Relaxed structures: R-3m MgCN2(01-12) on Pnma SrCaSn(100)

3 cells of MgCN2(01-12) on 1 of SrCaSn(100), with [01-1-1] along [010]; the film is strained by +1.5% and −1.2% in the plane and +0.2% along its normal. The learned potential PET-MAD placed the film on the substrate, for up to three pairs of terminations. DFT then relaxed up to 6 Å on each side of the interface, with the rest of the substrate held and the rest of the film rigid, and the same atoms of each slab alone.

The interface (21 C, 12 Ca, 21 Mg, 42 N, 12 Sn and 12 Sr atoms), relaxed in r2SCAN+rVV10:
120
Lattice="5.1412 0 0 0 9.6068 0 0 0 56" pbc="T T F"
Sr 1.284 7.885 6.52
Ca 1.282 3.959 7.155
Sn 3.857 5.95 7.774
Sn 1.285 1.097 8.366
Ca 3.857 9.056 9.011
Sr 3.857 3.086 9.98
Sr 1.288 6.578 10.41
Ca 1.284 0.694 11.52
Sn 3.856 8.554 12.221
Sn 1.285 3.751 12.455
Ca 3.856 5.484 13.187
Sr 3.856 1.752 14.26
Sr 1.285 7.855 14.624
Ca 1.285 4.123 15.697
Sn 3.856 5.856 16.43
Sn 1.285 1.053 16.663
Ca 3.856 8.927 17.396
Sr 3.856 3.052 18.469
Sr 1.285 6.555 18.832
Ca 1.285 0.68 19.905
Sn 3.856 8.554 20.638
Sn 1.285 3.751 20.872
Ca 3.856 5.484 21.605
Sr 3.856 1.752 22.677
Sr 1.285 7.855 23.041
Ca 1.285 4.123 24.114
Sn 3.856 5.856 24.847
Sn 1.285 1.053 25.08
Ca 3.864 8.898 25.778
Sr 3.863 3.042 26.881
Sr 1.297 6.49 27.351
Ca 1.315 0.532 28.291
Sn 3.885 8.476 28.898
Sn 1.323 3.676 29.617
Ca 3.856 5.668 30.233
Sr 3.93 1.688 30.695
N 3.299 6.235 32.644
N 3.29 3.013 32.941
N 3.286 9.557 32.851
Mg 1.847 4.606 32.969
C 4.456 6.266 33.051
Mg 1.949 7.876 33.113
C 4.456 9.495 33.18
C 4.447 3.038 33.312
Mg 1.889 1.469 33.367
N 0.48 6.286 33.44
N 0.507 9.457 33.491
N 0.492 3.039 33.623
N 2.169 4.688 35.299
N 2.177 7.85 35.295
N 2.153 1.443 35.45
C 3.308 4.674 35.739
Mg 0.753 6.245 35.7
C 3.32 7.845 35.731
C 3.317 1.438 35.82
Mg 0.761 3.085 35.777
Mg 0.751 9.436 35.755
N 4.479 1.433 36.193
N 4.457 4.654 36.172
N 4.467 7.843 36.16
N 1.096 3.097 37.887
N 1.096 6.299 37.887
N 1.096 9.502 37.887
Mg 4.79 1.394 38.367
C 2.216 2.992 38.367
Mg 4.79 4.596 38.367
C 2.216 6.194 38.367
Mg 4.79 7.798 38.367
C 2.216 9.397 38.367
N 3.336 2.889 38.847
N 3.336 6.091 38.847
N 3.336 9.293 38.847
N 0.042 1.496 40.501
N 0.042 4.698 40.501
N 0.042 7.9 40.501
C 1.162 1.391 40.981
Mg 3.736 2.995 40.981
C 1.162 4.593 40.981
Mg 3.736 6.197 40.981
C 1.162 7.796 40.981
Mg 3.736 9.399 40.981
N 2.282 1.288 41.461
N 2.282 4.49 41.461
N 2.282 7.692 41.461
N 4.129 3.097 43.115
N 4.129 6.299 43.115
N 4.129 9.502 43.115
Mg 2.681 1.394 43.595
C 0.108 2.992 43.595
Mg 2.681 4.596 43.595
C 0.108 6.194 43.595
Mg 2.681 7.798 43.595
C 0.108 9.397 43.595
N 1.228 2.889 44.075
N 1.228 6.091 44.075
N 1.228 9.293 44.075
N 3.006 1.343 45.784
N 3.006 4.545 45.784
N 3.006 7.747 45.784
C 4.163 1.336 46.177
Mg 1.591 2.934 46.232
C 4.163 4.538 46.177
Mg 1.591 6.137 46.232
C 4.163 7.741 46.177
Mg 1.591 9.339 46.232
N 0.174 1.329 46.57
N 0.174 4.532 46.57
N 0.174 7.734 46.57
N 1.8 2.934 48.491
N 1.8 6.136 48.491
N 1.8 9.339 48.491
Mg 0.361 1.332 48.709
Mg 0.361 4.535 48.709
Mg 0.361 7.737 48.709
C 2.993 2.934 48.823
C 2.993 6.137 48.823
C 2.993 9.339 48.823
N 4.168 2.937 49.106
N 4.168 6.139 49.106
N 4.168 9.341 49.106

The strained slab of R-3m MgCN2(01-12) alone (21 C, 21 Mg and 42 N atoms), relaxed in r2SCAN+rVV10:
84
Lattice="5.1412 0 0 0 9.6068 0 0 0 30.24" pbc="T T F"
N 3.529 3.097 6.981
N 3.529 6.3 6.981
N 3.529 9.502 6.981
C 4.707 3.096 7.273
C 4.707 6.299 7.273
C 4.707 9.501 7.273
Mg 2.199 1.496 7.405
Mg 2.199 4.698 7.405
Mg 2.199 7.9 7.405
N 0.761 3.095 7.599
N 0.761 6.298 7.599
N 0.761 9.5 7.599
N 2.376 1.498 9.532
N 2.376 4.7 9.532
N 2.376 7.903 9.532
C 3.533 1.491 9.921
Mg 0.962 3.094 9.872
C 3.533 4.693 9.921
Mg 0.962 6.296 9.872
C 3.533 7.895 9.921
Mg 0.962 9.498 9.872
N 4.693 1.483 10.31
N 4.693 4.685 10.31
N 4.693 7.887 10.31
N 1.313 3.139 12.027
N 1.313 6.342 12.027
N 1.313 9.544 12.027
Mg 5.006 1.436 12.507
C 2.433 3.035 12.507
Mg 5.006 4.638 12.507
C 2.433 6.237 12.507
Mg 5.006 7.841 12.507
C 2.433 9.439 12.507
N 3.553 2.931 12.986
N 3.553 6.134 12.986
N 3.553 9.336 12.986
N 0.259 1.538 14.641
N 0.259 4.74 14.641
N 0.259 7.943 14.641
C 1.379 1.433 15.121
Mg 3.952 3.037 15.121
C 1.379 4.636 15.121
Mg 3.952 6.24 15.121
C 1.379 7.838 15.121
Mg 3.952 9.442 15.121
N 2.498 1.33 15.6
N 2.498 4.532 15.6
N 2.498 7.735 15.6
N 4.346 3.139 17.255
N 4.346 6.342 17.255
N 4.346 9.544 17.255
Mg 2.898 1.436 17.735
C 0.325 3.035 17.735
Mg 2.898 4.638 17.735
C 0.325 6.237 17.735
Mg 2.898 7.841 17.735
C 0.325 9.439 17.735
N 1.444 2.931 18.214
N 1.444 6.134 18.214
N 1.444 9.336 18.214
N 3.223 1.385 19.924
N 3.223 4.588 19.924
N 3.223 7.79 19.924
C 4.38 1.379 20.316
C 4.38 4.581 20.316
C 4.38 7.783 20.316
Mg 1.807 2.977 20.372
Mg 1.807 6.179 20.372
Mg 1.807 9.381 20.372
N 0.391 1.372 20.709
N 0.391 4.574 20.709
N 0.391 7.776 20.709
N 2.017 2.976 22.63
N 2.017 6.179 22.63
N 2.017 9.381 22.63
Mg 0.578 1.375 22.848
Mg 0.578 4.577 22.848
Mg 0.578 7.779 22.848
C 3.209 2.977 22.963
C 3.209 6.179 22.963
C 3.209 9.381 22.963
N 4.385 2.979 23.246
N 4.385 6.181 23.246
N 4.385 9.384 23.246
